Relaxed point defects in TiO2 (I41/amd)

Each is one defect in a periodic cell, named by the atoms that it adds and removes. Nearby atoms may have rearranged, and its site needn't be the most stable one. Unless it was free, the lattice is the bulk crystal's, which may come from another functional.

Nb in place of one Ti atom (NbO96Ti47, charge +1), relaxed in r2SCAN:
144
Lattice="0 -7.5558 9.5834 0 7.5558 9.5834 -11.3336 -7.5558 0" pbc="T T T"
O -3.777 -2.831 0.793
Ti -7.507 -4.724 1.199
O -5.656 -4.721 1.608
O -1.885 -0.941 1.604
O -7.541 -4.725 3.196
O -3.771 -4.725 3.185
O -3.777 -0.94 3.186
O -0.001 -0.943 3.181
Ti -9.442 -8.499 3.591
Ti -5.648 -4.725 3.611
Ti -5.667 -0.946 3.595
Ti -1.892 -0.947 3.593
Ti -9.401 -4.723 3.659
O -9.438 -6.609 4.009
O -5.658 -6.614 4.004
O -5.658 -2.835 4.004
O -1.891 -2.835 3.998
O -1.892 0.944 4.009
O -9.44 -8.503 5.58
O -9.426 -4.722 5.607
O -5.668 -4.724 5.589
O -1.891 -4.726 5.58
O -1.898 -0.953 5.581
O -5.669 -0.946 5.584
O -1.912 2.83 5.608
Ti -9.429 -10.39 5.981
Ti -9.439 -6.625 6.001
Ti -5.67 -6.616 5.991
Ti -9.439 -2.818 5.999
Ti -5.67 -2.832 5.991
Ti -1.905 -2.841 5.981
Ti -5.665 0.939 5.992
Ti -1.896 0.926 5.999
O -7.554 -6.619 6.402
O -3.782 -6.611 6.4
O -7.555 -2.828 6.402
O -3.782 -2.836 6.401
O 0 -2.819 6.374
O -3.78 0.937 6.402
O 0 0.945 6.392
O -0.001 4.72 6.392
O -9.446 -10.389 7.968
O -9.444 -6.616 7.979
O -5.665 -6.614 7.982
O -1.888 -6.615 7.97
O -9.444 -2.833 7.979
O -5.665 -2.836 7.983
O -1.887 -2.834 7.972
O -5.67 0.943 7.983
O -1.891 0.941 7.979
O -1.89 4.723 7.979
Ti -0.002 -2.794 8.321
Ti -7.555 -10.391 8.387
Ti -7.552 -6.616 8.39
Ti -3.781 -6.612 8.388
Ti -7.553 -2.836 8.39
Ti -3.782 -2.832 8.39
Ti -7.555 0.941 8.389
Ti -3.782 0.945 8.39
Ti -0.001 0.954 8.367
Ti 0 4.71 8.367
O -11.332 -12.279 8.748
O -11.331 -8.492 8.782
O -7.556 -8.505 8.795
O -3.776 -8.497 8.795
O -7.556 -4.726 8.793
O -3.774 -4.723 8.801
O -7.555 -0.945 8.795
O -3.776 -0.947 8.795
O -3.776 2.834 8.793
O 0.001 2.832 8.791
O 0.001 6.601 8.781
O -0.003 -6.634 10.34
O -0.003 -2.813 10.342
O -7.559 -10.396 10.378
O -7.56 -6.615 10.377
O -3.777 -6.606 10.379
O -7.56 -2.836 10.377
O -3.778 -2.839 10.381
O -7.559 0.948 10.381
O -3.777 0.945 10.377
O -0.001 0.947 10.372
O -0.002 4.717 10.371
Ti -7.555 -8.505 10.782
Ti -3.78 -8.498 10.782
Ti -7.571 -4.727 10.776
Ti -3.826 -4.723 10.782
Nb 0 -4.723 10.785
Ti -7.554 -0.947 10.781
Ti -3.78 -0.944 10.781
Ti -0.001 -0.903 10.784
Ti -3.763 2.835 10.776
Ti 0 2.832 10.786
Ti 0.001 6.568 10.783
O -9.422 -12.277 11.223
O -9.45 -8.506 11.186
O -5.667 -8.5 11.189
O -9.45 -4.723 11.187
O -5.677 -4.724 11.192
O -1.912 -4.724 11.226
O -9.45 -0.94 11.184
O -5.667 -0.945 11.187
O -1.885 -0.948 11.184
O -1.884 2.833 11.187
O -11.332 -12.281 12.822
O -7.557 -8.508 12.769
O -7.564 -4.724 12.769
O -3.793 -4.725 12.783
O -3.777 -0.952 12.768
O 0 -0.951 12.764
O -7.557 -0.942 12.768
O -0.001 2.831 12.769
Ti -9.442 -8.5 13.176
Ti -9.449 -4.72 13.178
Ti -5.688 -4.722 13.195
Ti -1.936 -4.725 13.241
Ti -5.667 -0.946 13.178
Ti -1.892 -0.95 13.175
Ti -1.887 2.829 13.178
O -9.438 -10.39 13.594
O -9.441 -6.612 13.581
O -5.675 -6.612 13.588
O -9.441 -2.83 13.579
O -5.674 -2.834 13.588
O -1.891 -2.839 13.593
O -1.891 0.938 13.58
O -9.441 -8.495 15.165
O -9.447 -4.721 15.163
O -5.669 -4.724 15.173
O -5.668 -0.946 15.167
O -1.897 -0.945 15.164
Ti -9.431 -6.607 15.565
Ti -5.664 -2.832 15.575
Ti -1.895 -2.823 15.583
Ti -1.905 0.942 15.564
O -7.554 -6.61 15.984
O -7.552 -2.835 15.982
O -3.78 -2.827 15.985
O -0.002 0.93 15.957
O -9.447 -6.614 17.555
O -5.669 -2.835 17.565
Ti -0.002 0.902 17.905
Ti -3.783 -2.831 17.973
O -7.558 -4.724 18.383

Nb in place of one Ti atom (NbO48Ti23, charge +1), loosely relaxed in HSE06:
72
Lattice="0 0 9.5834 -7.5558 7.5558 0 -9.4447 -1.8889 4.7917" pbc="T T T"
Ti -3.826 2.842 1.197
Ti -7.547 6.565 1.2
O -5.672 2.841 1.614
O -9.441 6.622 1.61
O -7.557 2.827 3.17
O -3.788 2.828 3.191
O -11.329 6.613 3.175
O -7.551 6.61 3.169
Ti -9.455 2.878 3.539
Ti -5.659 -0.948 3.597
Ti -5.68 2.83 3.612
Ti -9.444 6.622 3.576
O -9.437 0.944 3.97
O -5.665 0.941 4.017
O -1.883 0.948 4.014
O -13.215 4.721 4.011
O -9.438 4.734 3.996
O -5.67 4.719 4.012
O -9.45 -0.96 5.548
O -5.67 -0.943 5.577
O -13.23 2.834 5.578
O -9.455 2.85 5.55
O -5.677 2.828 5.577
O -9.453 6.617 5.573
Nb -9.443 0.945 5.987
Ti -5.62 0.935 5.99
Ti -1.884 0.951 5.991
Ti -13.222 4.722 5.989
Ti -5.672 4.718 5.99
Ti -9.453 4.771 5.99
O -7.542 0.947 6.429
O -11.35 0.954 6.433
O -3.775 0.951 6.406
O -15.113 4.729 6.404
O -11.334 4.731 6.403
O -7.563 4.723 6.403
O -9.441 0.936 8.009
O -5.651 0.938 7.981
O -1.882 0.934 7.963
O -13.22 4.712 7.968
O -9.446 4.711 7.96
O -5.666 4.706 7.968
Ti -11.379 0.948 8.437
Ti -7.517 0.935 8.44
Ti -3.769 0.946 8.402
Ti -15.107 4.713 8.384
Ti -11.337 4.73 8.384
Ti -7.558 4.707 8.37
O -7.536 -0.95 8.807
O -11.335 2.835 8.808
O -7.547 2.827 8.806
O -3.765 2.834 8.81
O -11.319 6.612 8.802
O -7.548 6.596 8.787
O -11.353 0.949 10.381
O -7.552 0.942 10.38
O -3.779 0.952 10.369
O -15.114 4.717 10.368
O -11.345 4.73 10.367
O -7.56 4.72 10.365
Ti -7.53 -0.971 10.782
Ti -7.559 2.829 10.781
Ti -11.359 2.858 10.778
Ti -11.329 6.616 10.78
O -9.442 -0.953 11.184
O -5.662 -0.938 11.197
O -13.23 2.842 11.197
O -9.45 2.856 11.184
O -7.549 -0.962 12.756
O -11.335 2.837 12.757
Ti -9.438 -0.994 13.126
Ti -13.232 2.837 13.18

Nb in place of one Ti atom (NbO48Ti23, atomic moments summing to 0.9 μB), loosely relaxed in HSE06:
72
Lattice="0 0 9.5834 -7.5558 7.5558 0 -9.4447 -1.8889 4.7917" pbc="T T T"
Ti -3.824 2.843 1.201
Ti -7.55 6.57 1.2
O -5.677 2.834 1.612
O -9.447 6.615 1.609
O -7.565 2.83 3.171
O -3.796 2.832 3.194
O -11.337 6.616 3.176
O -7.556 6.618 3.172
Ti -9.44 2.869 3.542
Ti -5.647 -0.953 3.602
Ti -5.665 2.823 3.612
Ti -9.431 6.614 3.577
O -9.445 0.934 3.962
O -5.679 0.935 4.013
O -1.899 0.944 4.012
O -13.221 4.713 4.006
O -9.45 4.729 3.988
O -5.683 4.717 4.008
O -9.44 -0.969 5.547
O -9.44 2.846 5.548
O -5.659 -0.949 5.577
O -13.227 2.826 5.577
O -5.666 2.827 5.579
O -9.442 6.612 5.574
Nb -9.451 0.942 5.989
Ti -5.636 0.934 5.988
Ti -1.901 0.94 5.986
Ti -13.229 4.722 5.991
Ti -5.683 4.714 5.986
Ti -9.465 4.76 5.986
O -11.356 0.946 6.428
O -7.534 0.933 6.431
O -3.77 0.939 6.405
O -15.113 4.719 6.4
O -11.331 4.718 6.4
O -7.554 4.713 6.401
O -9.443 0.937 8.014
O -5.647 0.935 7.987
O -1.88 0.928 7.963
O -13.221 4.713 7.972
O -9.442 4.702 7.962
O -5.665 4.7 7.967
Ti -11.367 0.941 8.436
Ti -7.507 0.923 8.434
Ti -3.762 0.937 8.4
Ti -15.101 4.703 8.377
Ti -11.332 4.719 8.377
Ti -7.554 4.699 8.367
O -7.542 -0.952 8.805
O -11.345 2.834 8.805
O -7.548 2.823 8.805
O -3.766 2.828 8.807
O -11.323 6.607 8.801
O -7.55 6.588 8.785
O -11.344 0.946 10.38
O -7.548 0.937 10.379
O -3.779 0.942 10.367
O -15.107 4.715 10.368
O -11.34 4.725 10.367
O -7.558 4.714 10.364
Ti -7.536 -0.974 10.779
Ti -7.56 2.83 10.781
Ti -11.367 2.855 10.778
Ti -11.332 6.615 10.781
O -9.438 -0.961 11.185
O -5.664 -0.946 11.195
O -13.225 2.835 11.196
O -9.451 2.85 11.184
O -7.551 -0.966 12.754
O -11.34 2.834 12.754
Ti -9.43 -0.999 13.124
Ti -13.224 2.829 13.182
